Relaxed structures from a DFT study of SiH2CH3 adsorbed on Si-terminated Mo3Si(110)

They can include metastable forms and reference structures, such as a clean host or a free molecule. Learned potentials proposed many of the starting structures, and made any amorphous part.

A slab (CH5Mo48Si25), relaxed in rev-vdW-DF2 with the first 32 atoms held:
79
Lattice="11.9807 0 0 -3.9936 11.2955 0 0 0 22.5" pbc="T T F"
Si 5.99 0 6
Si 9.984 1.412 6
Si 1.997 2.824 6
Si 5.99 4.236 6
Si -1.997 5.648 6
Si 1.997 7.06 6
Si 5.99 8.472 6
Si -1.997 9.884 6
Mo 0.499 0.706 6.865
Mo 3.494 0.706 6.865
Mo -0.499 3.53 6.865
Mo 8.486 3.53 6.865
Mo 4.493 6.354 6.865
Mo 7.488 6.354 6.865
Mo 0.499 9.178 6.865
Mo 3.494 9.178 6.865
Mo 7.987 0.706 7.729
Mo 5.99 2.118 7.729
Mo 3.994 3.53 7.729
Mo 1.997 4.942 7.729
Mo 0 6.354 7.729
Mo -1.997 7.766 7.729
Mo 7.987 9.178 7.729
Mo 5.99 10.589 7.729
Mo 1.498 2.118 8.594
Mo 10.483 2.118 8.594
Mo 6.489 4.942 8.594
Mo 9.485 4.942 8.594
Mo 2.496 7.766 8.594
Mo 5.491 7.766 8.594
Mo -1.498 10.589 8.594
Mo 1.498 10.589 8.594
Si 0 0.012 9.437
Si 3.995 1.397 9.439
Si 7.987 2.818 9.43
Si -0.009 4.227 9.428
Si 4.008 5.654 9.437
Si 7.972 7.052 9.438
Si 0.008 8.478 9.43
Si 3.988 9.885 9.432
Mo 9.415 0.646 10.329
Mo 5.461 3.432 10.319
Mo 2.56 3.617 10.316
Mo 1.438 6.264 10.318
Mo -1.437 6.441 10.318
Mo -2.559 9.088 10.316
Mo 6.518 9.278 10.321
Mo 6.557 0.763 10.351
Mo 1.994 0.705 11.149
Mo 0.014 2.139 11.146
Mo -0.023 10.564 11.147
Mo 9.988 3.538 11.157
Mo 7.995 4.953 11.158
Mo 5.991 6.353 11.163
Mo 3.984 7.748 11.157
Mo 1.991 9.163 11.151
Mo 4.414 2.039 12.069
Mo 0.454 4.877 12.105
Mo 3.545 4.997 12.115
Mo 8.435 7.707 12.112
Mo -0.454 7.83 12.107
Mo 7.557 10.674 12.079
Mo 7.609 2.271 12.222
Mo 4.395 10.443 12.21
Si 5.933 0.043 12.713
Si 10 1.334 12.694
Si 2.042 2.889 12.69
Si 5.937 4.174 12.692
Si -1.952 5.716 12.687
Si 1.952 6.989 12.688
Si 6.042 8.529 12.692
Si -2.05 9.816 12.69
H 7.435 2.376 13.999
H 4.53 10.351 13.999
Si 7.809 0.653 14.123
C 7.855 0.677 15.99
H 8.857 0.978 16.331
H 7.124 1.401 16.378
H 3.637 10.975 16.391

A slab (CH5Mo48Si25), relaxed in rev-vdW-DF2 with the first 32 atoms held:
79
Lattice="11.9807 0 0 -3.9936 11.2955 0 0 0 22.5" pbc="T T F"
Si 5.99 0 6
Si 9.984 1.412 6
Si 1.997 2.824 6
Si 5.99 4.236 6
Si -1.997 5.648 6
Si 1.997 7.06 6
Si 5.99 8.472 6
Si -1.997 9.884 6
Mo 0.499 0.706 6.865
Mo 3.494 0.706 6.865
Mo -0.499 3.53 6.865
Mo 8.486 3.53 6.865
Mo 4.493 6.354 6.865
Mo 7.488 6.354 6.865
Mo 0.499 9.178 6.865
Mo 3.494 9.178 6.865
Mo 7.987 0.706 7.729
Mo 5.99 2.118 7.729
Mo 3.994 3.53 7.729
Mo 1.997 4.942 7.729
Mo 0 6.354 7.729
Mo -1.997 7.766 7.729
Mo 7.987 9.178 7.729
Mo 5.99 10.589 7.729
Mo 1.498 2.118 8.594
Mo 10.483 2.118 8.594
Mo 6.489 4.942 8.594
Mo 9.485 4.942 8.594
Mo 2.496 7.766 8.594
Mo 5.491 7.766 8.594
Mo -1.498 10.589 8.594
Mo 1.498 10.589 8.594
Si 0.001 0.016 9.437
Si 3.997 1.407 9.432
Si 7.981 2.821 9.43
Si -0.002 4.219 9.438
Si 4.005 5.652 9.437
Si 7.982 7.049 9.428
Si 0.004 8.481 9.43
Si 3.979 9.88 9.439
Mo 9.402 0.645 10.319
Mo 5.458 3.444 10.328
Mo 2.582 3.59 10.321
Mo 1.435 6.264 10.316
Mo -1.436 6.439 10.318
Mo -2.561 9.091 10.318
Mo 6.551 9.268 10.316
Mo 6.52 0.788 10.352
Mo 6.006 6.374 11.146
Mo 3.994 7.763 11.149
Mo 1.98 9.147 11.147
Mo 1.983 0.691 11.157
Mo -0.001 2.118 11.163
Mo 9.992 3.541 11.159
Mo 7.994 4.948 11.157
Mo -0.012 10.578 11.151
Mo 0.461 4.874 12.112
Mo 3.552 5.036 12.079
Mo 8.44 7.701 12.104
Mo -0.453 7.829 12.107
Mo 4.445 10.489 12.069
Mo 7.524 10.655 12.115
Mo 4.387 1.979 12.208
Mo 7.592 2.284 12.223
Si 9.944 1.341 12.692
Si 2.034 2.891 12.692
Si 5.911 4.224 12.693
Si -1.947 5.713 12.687
Si 1.951 6.986 12.691
Si 6.037 8.536 12.69
Si -2.048 9.817 12.688
Si 2.055 11.253 12.715
H 4.255 2.075 13.997
H 7.743 2.154 14.002
Si 5.996 1.921 14.124
C 5.996 1.981 15.992
H 5.956 3.027 16.329
H 5.121 1.449 16.389
H 6.913 1.521 16.385

A slab (CH5Mo48Si25), relaxed in rev-vdW-DF2 with the first 32 atoms held:
79
Lattice="11.9807 0 0 -3.9936 11.2955 0 0 0 22.5" pbc="T T F"
Si 5.99 0 6
Si 9.984 1.412 6
Si 1.997 2.824 6
Si 5.99 4.236 6
Si -1.997 5.648 6
Si 1.997 7.06 6
Si 5.99 8.472 6
Si -1.997 9.884 6
Mo 0.499 0.706 6.865
Mo 3.494 0.706 6.865
Mo -0.499 3.53 6.865
Mo 8.486 3.53 6.865
Mo 4.493 6.354 6.865
Mo 7.488 6.354 6.865
Mo 0.499 9.178 6.865
Mo 3.494 9.178 6.865
Mo 7.987 0.706 7.729
Mo 5.99 2.118 7.729
Mo 3.994 3.53 7.729
Mo 1.997 4.942 7.729
Mo 0 6.354 7.729
Mo -1.997 7.766 7.729
Mo 7.987 9.178 7.729
Mo 5.99 10.589 7.729
Mo 1.498 2.118 8.594
Mo 10.483 2.118 8.594
Mo 6.489 4.942 8.594
Mo 9.485 4.942 8.594
Mo 2.496 7.766 8.594
Mo 5.491 7.766 8.594
Mo -1.498 10.589 8.594
Mo 1.498 10.589 8.594
Si 0.001 0.001 9.44
Si 3.981 1.398 9.437
Si 7.986 2.839 9.439
Si -0.009 4.22 9.438
Si 7.974 7.044 9.435
Si 0.015 8.476 9.439
Si 3.983 9.868 9.433
Si 3.999 5.654 9.452
Mo 9.418 0.632 10.308
Mo 6.546 0.789 10.312
Mo 5.399 3.464 10.316
Mo 2.548 3.603 10.296
Mo 1.466 6.246 10.316
Mo -1.438 6.436 10.314
Mo -2.545 9.089 10.309
Mo 6.536 9.244 10.352
Mo 3.987 7.768 11.148
Mo 1.99 0.702 11.162
Mo -0.002 2.111 11.163
Mo 9.98 3.526 11.16
Mo 7.988 4.941 11.155
Mo 5.996 6.347 11.16
Mo 1.996 9.177 11.155
Mo -0.003 10.583 11.16
Mo 4.433 2.03 12.08
Mo 7.536 2.169 12.108
Mo 0.44 4.861 12.081
Mo 8.453 7.716 12.089
Mo -0.466 7.829 12.109
Mo 4.454 10.544 12.084
Mo 7.552 10.682 12.082
Mo 3.612 5.104 12.256
Si 6.036 0.056 12.683
Si 9.938 1.35 12.69
Si 2.067 2.922 12.668
Si 5.961 4.115 12.67
Si -1.959 5.711 12.684
Si 1.903 6.998 12.677
Si -2.041 9.82 12.691
Si 6.042 8.553 12.757
Si 4.695 6.743 13.906
H 3.647 5.222 14.034
H 3.751 7.647 14.658
H 6.888 5.816 14.804
C 5.959 6.223 15.23
H 6.211 7.098 15.846
H 5.501 5.458 15.878

A slab (CH5Mo48Si25), relaxed in rev-vdW-DF2 with the first 32 atoms held:
79
Lattice="11.9807 0 0 -3.9936 11.2955 0 0 0 22.5" pbc="T T F"
Si 5.99 0 6
Si 9.984 1.412 6
Si 1.997 2.824 6
Si 5.99 4.236 6
Si -1.997 5.648 6
Si 1.997 7.06 6
Si 5.99 8.472 6
Si -1.997 9.884 6
Mo 0.499 0.706 6.865
Mo 3.494 0.706 6.865
Mo -0.499 3.53 6.865
Mo 8.486 3.53 6.865
Mo 4.493 6.354 6.865
Mo 7.488 6.354 6.865
Mo 0.499 9.178 6.865
Mo 3.494 9.178 6.865
Mo 7.987 0.706 7.729
Mo 5.99 2.118 7.729
Mo 3.994 3.53 7.729
Mo 1.997 4.942 7.729
Mo 0 6.354 7.729
Mo -1.997 7.766 7.729
Mo 7.987 9.178 7.729
Mo 5.99 10.589 7.729
Mo 1.498 2.118 8.594
Mo 10.483 2.118 8.594
Mo 6.489 4.942 8.594
Mo 9.485 4.942 8.594
Mo 2.496 7.766 8.594
Mo 5.491 7.766 8.594
Mo -1.498 10.589 8.594
Mo 1.498 10.589 8.594
Si 0.019 0.013 9.446
Si 3.975 1.401 9.443
Si 7.995 2.831 9.427
Si -0.012 4.226 9.441
Si 3.995 5.66 9.438
Si 7.987 7.047 9.438
Si 0.006 8.482 9.442
Si 3.985 9.876 9.428
Mo 9.428 0.62 10.318
Mo 6.546 0.792 10.318
Mo 5.422 3.442 10.313
Mo 2.525 3.63 10.321
Mo 1.411 6.29 10.308
Mo -1.416 6.433 10.309
Mo -2.523 9.081 10.324
Mo 6.559 9.265 10.312
Mo 7.969 4.924 11.138
Mo 4.01 7.783 11.14
Mo 2.001 0.711 11.173
Mo 0.003 2.119 11.179
Mo 9.984 3.52 11.156
Mo 5.99 6.353 11.153
Mo 1.995 9.185 11.16
Mo 0.001 10.59 11.178
Mo 4.434 2.063 12.112
Mo 7.533 2.182 12.101
Mo 3.549 5.018 12.09
Mo 8.433 7.679 12.088
Mo 4.451 10.527 12.102
Mo 7.541 10.64 12.116
Mo 0.395 4.886 12.222
Mo -0.401 7.841 12.258
Si -2.012 5.698 12.628
Si 2.023 7.004 12.636
Si 6.036 0.07 12.69
Si 9.942 1.343 12.69
Si 2.03 2.918 12.716
Si 5.942 4.169 12.684
Si 6.041 8.535 12.683
Si -2.041 9.804 12.707
H -0.414 7.713 14.106
Si 0.114 6.14 14.438
H 1.355 6.523 15.215
H 9.804 5.667 15.465
C -1.144 5.786 15.822
H -0.841 4.847 16.312
H -1.115 6.591 16.57

A slab (CH5Mo48Si25), relaxed in rev-vdW-DF2 with the first 32 atoms held:
79
Lattice="11.9807 0 0 -3.9936 11.2955 0 0 0 22.5" pbc="T T F"
Si 5.99 0 6
Si 9.984 1.412 6
Si 1.997 2.824 6
Si 5.99 4.236 6
Si -1.997 5.648 6
Si 1.997 7.06 6
Si 5.99 8.472 6
Si -1.997 9.884 6
Mo 0.499 0.706 6.865
Mo 3.494 0.706 6.865
Mo -0.499 3.53 6.865
Mo 8.486 3.53 6.865
Mo 4.493 6.354 6.865
Mo 7.488 6.354 6.865
Mo 0.499 9.178 6.865
Mo 3.494 9.178 6.865
Mo 7.987 0.706 7.729
Mo 5.99 2.118 7.729
Mo 3.994 3.53 7.729
Mo 1.997 4.942 7.729
Mo 0 6.354 7.729
Mo -1.997 7.766 7.729
Mo 7.987 9.178 7.729
Mo 5.99 10.589 7.729
Mo 1.498 2.118 8.594
Mo 10.483 2.118 8.594
Mo 6.489 4.942 8.594
Mo 9.485 4.942 8.594
Mo 2.496 7.766 8.594
Mo 5.491 7.766 8.594
Mo -1.498 10.589 8.594
Mo 1.498 10.589 8.594
Si 0.002 0.006 9.445
Si 3.989 1.404 9.429
Si 7.998 2.833 9.439
Si -0.006 4.22 9.434
Si 4.003 5.659 9.428
Si 7.987 7.062 9.442
Si 0.003 8.489 9.443
Si 3.983 9.873 9.436
Mo 9.443 0.616 10.321
Mo 6.549 0.793 10.319
Mo 5.433 3.444 10.319
Mo 2.56 3.619 10.316
Mo 1.44 6.266 10.316
Mo -1.431 6.431 10.307
Mo 6.536 9.264 10.312
Mo -2.563 9.128 10.366
Mo 2.012 0.729 11.137
Mo 0.008 2.122 11.161
Mo 9.986 3.532 11.16
Mo 7.986 4.933 11.155
Mo 5.981 6.345 11.151
Mo 3.99 7.758 11.154
Mo 1.994 9.175 11.157
Mo 0.019 10.614 11.153
Mo 8.384 7.637 12.036
Mo 4.45 2.055 12.111
Mo 7.532 2.177 12.113
Mo 0.454 4.879 12.107
Mo 3.545 5.013 12.099
Mo -0.446 7.812 12.084
Mo 4.434 10.501 12.082
Mo 7.559 10.71 12.184
Si 6.044 0.063 12.69
Si 9.925 1.353 12.685
Si 2.045 2.893 12.681
Si 5.945 4.168 12.687
Si -1.955 5.716 12.688
Si 1.95 6.994 12.687
Si 6.039 8.544 12.684
Si -1.934 9.847 12.746
H 7.38 10.819 14.058
Si -3.151 10.377 14.628
H 1.574 1.415 15.081
H 8.458 9.19 15.456
C 1.323 0.542 15.701
H 2.198 0.289 16.316
H 0.493 0.814 16.371
